Relaxed structures: I4/m Ta4N5(001) on Pm-3m Ni3Si(100)

1 cell of Ta4N5(001) on 4 of Ni3Si(100), with [010] along [010]; the film is strained by +1.0% and +1.0% in the plane and −0.4% along its normal. The learned potential PET-MAD placed the film on the substrate, for up to three pairs of terminations. DFT then relaxed up to 6 Å on each side of the interface, with the rest of the substrate held and the rest of the film rigid, and the same atoms of each slab alone.

The interface (30 N, 48 Ni, 16 Si and 24 Ta atoms), relaxed in r2SCAN+rVV10:
118
Lattice="6.9158 0 0 0 6.9158 0 0 0 38.4" pbc="T T F"
Ni 1.73 1.729 6.715
Ni 5.187 1.729 6.715
Ni 1.73 5.187 6.715
Ni 5.187 5.187 6.715
Si 0 0.001 6.849
Si 3.458 0.001 6.849
Si 0 3.459 6.849
Si 3.458 3.459 6.849
Ni 1.729 0.002 8.465
Ni 5.186 0.002 8.465
Ni 3.457 1.73 8.464
Ni 6.915 1.73 8.464
Ni 1.729 3.46 8.465
Ni 5.186 3.46 8.465
Ni 3.457 5.188 8.464
Ni 6.915 5.188 8.464
Si 0.002 0 10.209
Si 3.46 0 10.209
Ni 1.728 1.729 10.194
Ni 5.186 1.729 10.194
Si 0.002 3.458 10.209
Si 3.46 3.458 10.209
Ni 1.728 5.187 10.194
Ni 5.186 5.187 10.194
Ni 1.729 0 11.915
Ni 5.187 0 11.915
Ni 0 1.729 11.915
Ni 3.458 1.729 11.915
Ni 1.729 3.458 11.915
Ni 5.187 3.458 11.915
Ni 0 5.187 11.915
Ni 3.458 5.187 11.915
Si 0 0 13.644
Si 3.458 0 13.644
Ni 1.729 1.729 13.644
Ni 5.187 1.729 13.644
Si 0 3.458 13.644
Si 3.458 3.458 13.644
Ni 1.729 5.187 13.644
Ni 5.187 5.187 13.644
Ni 6.91 1.73 15.349
Ni 5.198 6.895 15.287
Ni 3.453 1.722 15.4
Ni 1.777 3.476 15.361
Ni 0 5.163 15.411
Ni 3.453 5.239 15.393
Ni 1.718 6.894 15.388
Ni 5.184 3.475 15.515
Si 0.157 3.448 16.943
Si 3.447 3.633 17.011
Si 0.036 6.812 17.01
Ni 5.163 1.494 17.075
Ni 1.662 1.692 17.105
Si 3.349 0.053 17.195
Ni 1.73 5.191 17.322
Ni 5.037 5.518 17.288
Ni 5.457 3.447 18.387
Ni 6.844 1.391 18.646
Ni 3.409 2.102 18.559
Ni 1.14 3.348 19.034
Ni 2.096 0.04 19.135
Ni 3.453 4.629 19.143
Ni 6.741 5.672 19.085
Ni 4.734 0.295 19.352
Ta 5.707 3.567 20.78
Ta 0.009 0.749 20.934
Ta 2.792 2.1 20.901
N 4.896 1.445 20.989
N 0.816 2.867 20.953
N 3.599 4.162 21.031
Ta 1.59 4.952 20.957
N 6.402 5.557 21.02
N 2.088 0.093 21.065
N 2.933 2.194 23.043
N 5.58 3.459 23.005
N 0.133 0.67 23.069
Ta 4.973 1.37 23.141
Ta 3.544 4.318 23.14
N 1.454 4.982 23.068
Ta 6.196 5.535 23.144
N 4.269 6.29 23.142
Ta 2.338 0.095 23.159
Ta 0.063 0.888 25.18
Ta 2.769 2.081 25.182
N 0.805 2.826 25.214
Ta 5.752 3.55 25.167
Ta 1.539 4.77 25.176
N 2.107 0.003 25.268
N 4.9 1.496 25.271
N 3.624 4.133 25.271
N 6.409 5.641 25.264
N 4.261 6.276 27.338
Ta 2.316 0.106 27.353
N 0.155 0.653 27.354
Ta 4.997 1.31 27.36
N 2.969 2.181 27.353
N 5.55 3.466 27.352
Ta 3.52 4.327 27.359
N 1.447 4.996 27.354
Ta 6.207 5.54 27.357
N 0.802 2.817 29.432
N 2.173 0.009 29.479
Ta 0.119 0.881 29.493
N 4.907 1.448 29.482
Ta 2.74 2.135 29.49
Ta 5.78 3.504 29.488
N 3.612 4.196 29.481
Ta 1.483 4.753 29.49
N 6.341 5.633 29.482
Ta 2.211 0.153 31.446
Ta 5.055 1.417 31.447
Ta 3.468 4.221 31.449
Ta 6.315 5.486 31.448
N 0.123 0.626 31.686
N 2.995 2.132 31.682
N 5.526 3.506 31.686
N 1.493 5.009 31.683
N 4.26 6.277 31.756

The strained slab of I4/m Ta4N5(001) alone (30 N and 24 Ta atoms), relaxed in r2SCAN+rVV10:
54
Lattice="6.9158 0 0 0 6.9158 0 0 0 24" pbc="T T F"
N 0.819 2.815 6.492
N 2.074 0.008 6.649
N 4.93 1.562 6.65
N 3.625 4.066 6.649
N 6.48 5.622 6.649
Ta 0.058 0.804 6.825
Ta 2.825 2.055 6.823
Ta 5.729 3.575 6.824
Ta 1.58 4.824 6.824
Ta 2.342 0.046 8.805
N 0.164 0.72 8.797
Ta 4.964 1.291 8.803
N 2.912 2.161 8.794
N 5.641 3.468 8.796
Ta 3.59 4.339 8.802
N 1.473 4.91 8.796
Ta 6.211 5.583 8.804
N 4.277 6.273 8.82
Ta 0.095 0.85 10.886
Ta 2.784 2.088 10.884
N 0.819 2.814 10.919
Ta 5.771 3.542 10.886
Ta 1.543 4.778 10.884
N 2.124 0.012 10.96
N 4.937 1.514 10.961
N 3.618 4.116 10.96
N 6.431 5.616 10.961
N 4.279 6.269 13.04
Ta 2.334 0.098 13.054
N 0.173 0.646 13.056
Ta 5.014 1.303 13.061
N 2.987 2.174 13.054
N 5.568 3.459 13.053
Ta 3.537 4.32 13.06
N 1.465 4.989 13.055
Ta 6.225 5.533 13.058
N 0.82 2.81 15.133
N 2.191 0.002 15.18
Ta 0.136 0.873 15.195
N 4.925 1.441 15.183
Ta 2.757 2.128 15.191
Ta 5.797 3.497 15.189
N 3.629 4.188 15.182
Ta 1.5 4.746 15.191
N 6.358 5.626 15.183
Ta 2.228 0.146 17.147
Ta 5.073 1.409 17.148
Ta 6.332 5.479 17.149
Ta 3.486 4.214 17.151
N 0.14 0.619 17.387
N 3.013 2.125 17.383
N 5.544 3.498 17.387
N 1.511 5.002 17.384
N 4.277 6.27 17.457

The interface (30 N, 48 Ni, 16 Si and 24 Ta atoms), relaxed in r2SCAN+rVV10:
118
Lattice="6.9158 0 0 0 6.9158 0 0 0 38.4" pbc="T T F"
Ni 1.728 0.001 6.744
Ni 5.186 0.001 6.744
Ni 3.457 1.729 6.744
Ni 6.914 1.729 6.744
Ni 1.728 3.459 6.744
Ni 5.186 3.459 6.744
Ni 3.457 5.187 6.744
Ni 6.914 5.187 6.744
Si 0.001 0.001 8.344
Si 3.458 0.001 8.344
Si 0.001 3.459 8.344
Si 3.458 3.459 8.344
Ni 1.728 1.73 8.387
Ni 5.186 1.73 8.387
Ni 1.728 5.187 8.387
Ni 5.186 5.187 8.387
Ni 1.728 0 10.097
Ni 5.186 0 10.097
Ni 0 1.729 10.097
Ni 3.458 1.729 10.097
Ni 1.728 3.458 10.097
Ni 5.186 3.458 10.097
Ni 0 5.187 10.097
Ni 3.458 5.187 10.097
Si 0 0 11.812
Si 3.458 0 11.812
Ni 1.729 1.729 11.812
Ni 5.187 1.729 11.812
Si 0 3.458 11.812
Si 3.458 3.458 11.812
Ni 1.729 5.187 11.812
Ni 5.187 5.187 11.812
Ni 1.729 0 13.541
Ni 5.187 0 13.541
Ni 0 1.729 13.541
Ni 3.458 1.729 13.541
Ni 1.729 3.458 13.541
Ni 5.187 3.458 13.541
Ni 0 5.187 13.541
Ni 3.458 5.187 13.541
Si 3.471 0.002 15.196
Si 0.002 3.454 15.23
Si 3.457 3.451 15.183
Si 6.909 6.91 15.193
Ni 1.657 1.771 15.294
Ni 5.259 1.781 15.314
Ni 1.683 5.132 15.285
Ni 5.244 5.136 15.303
Ni 5.255 0.026 16.946
Ni 3.436 1.774 16.881
Ni 3.486 5.14 16.884
Ni 1.681 6.9 16.89
Ni 1.667 3.421 17.116
Ni 0.028 5.121 17.12
Ni 6.894 1.772 17.237
Ni 5.274 3.474 17.175
Si 3.435 6.904 18.234
Si 3.438 3.478 18.413
Si 0.083 6.853 18.493
Si 0.076 3.413 18.915
Ni 1.95 5.177 18.876
Ni 5.153 5.426 18.91
Ni 1.783 1.496 18.994
Ni 4.75 1.735 18.972
Ta 6.36 1.077 20.836
N 6.784 3.372 20.77
N 2.673 4.797 20.823
N 5.383 5.993 20.843
Ta 3.428 6.87 20.828
N 1.509 0.715 20.902
N 4.314 1.904 20.887
Ta 4.62 3.982 20.919
Ta 0.547 5.527 20.88
N 6.176 1.325 22.945
Ta 0.11 3.372 22.946
N 3.385 6.737 22.947
Ta 1.365 0.722 23.035
Ta 4.039 1.923 23.016
N 2.071 2.659 23.023
N 4.896 3.983 22.973
Ta 2.78 4.59 22.971
N 0.769 5.46 22.958
Ta 4.818 4.139 25.041
N 1.447 0.514 25.147
Ta 6.285 1.126 25.064
N 4.23 1.998 25.133
N 6.844 3.291 25.112
N 2.728 4.791 25.122
Ta 0.562 5.391 25.056
N 5.524 6.104 25.086
Ta 3.562 6.846 25.054
Ta 1.336 0.693 27.232
N 6.179 1.362 27.226
Ta 4.024 1.906 27.23
N 2.078 2.642 27.211
Ta 0.133 3.388 27.225
N 4.887 3.935 27.227
Ta 2.813 4.592 27.232
N 0.785 5.463 27.225
N 3.367 6.748 27.224
N 5.535 6.099 29.304
N 1.428 0.562 29.354
Ta 6.215 1.12 29.363
N 4.157 1.999 29.354
N 6.905 3.291 29.351
Ta 4.851 4.163 29.366
N 2.723 4.73 29.354
Ta 0.556 5.417 29.362
Ta 3.596 6.786 29.361
Ta 1.284 0.588 31.322
Ta 4.131 1.852 31.32
Ta 0.027 3.435 31.318
Ta 2.872 4.699 31.32
N 6.226 1.376 31.555
N 2.076 2.644 31.628
N 4.855 3.908 31.558
N 0.812 5.414 31.554
N 3.343 6.788 31.558
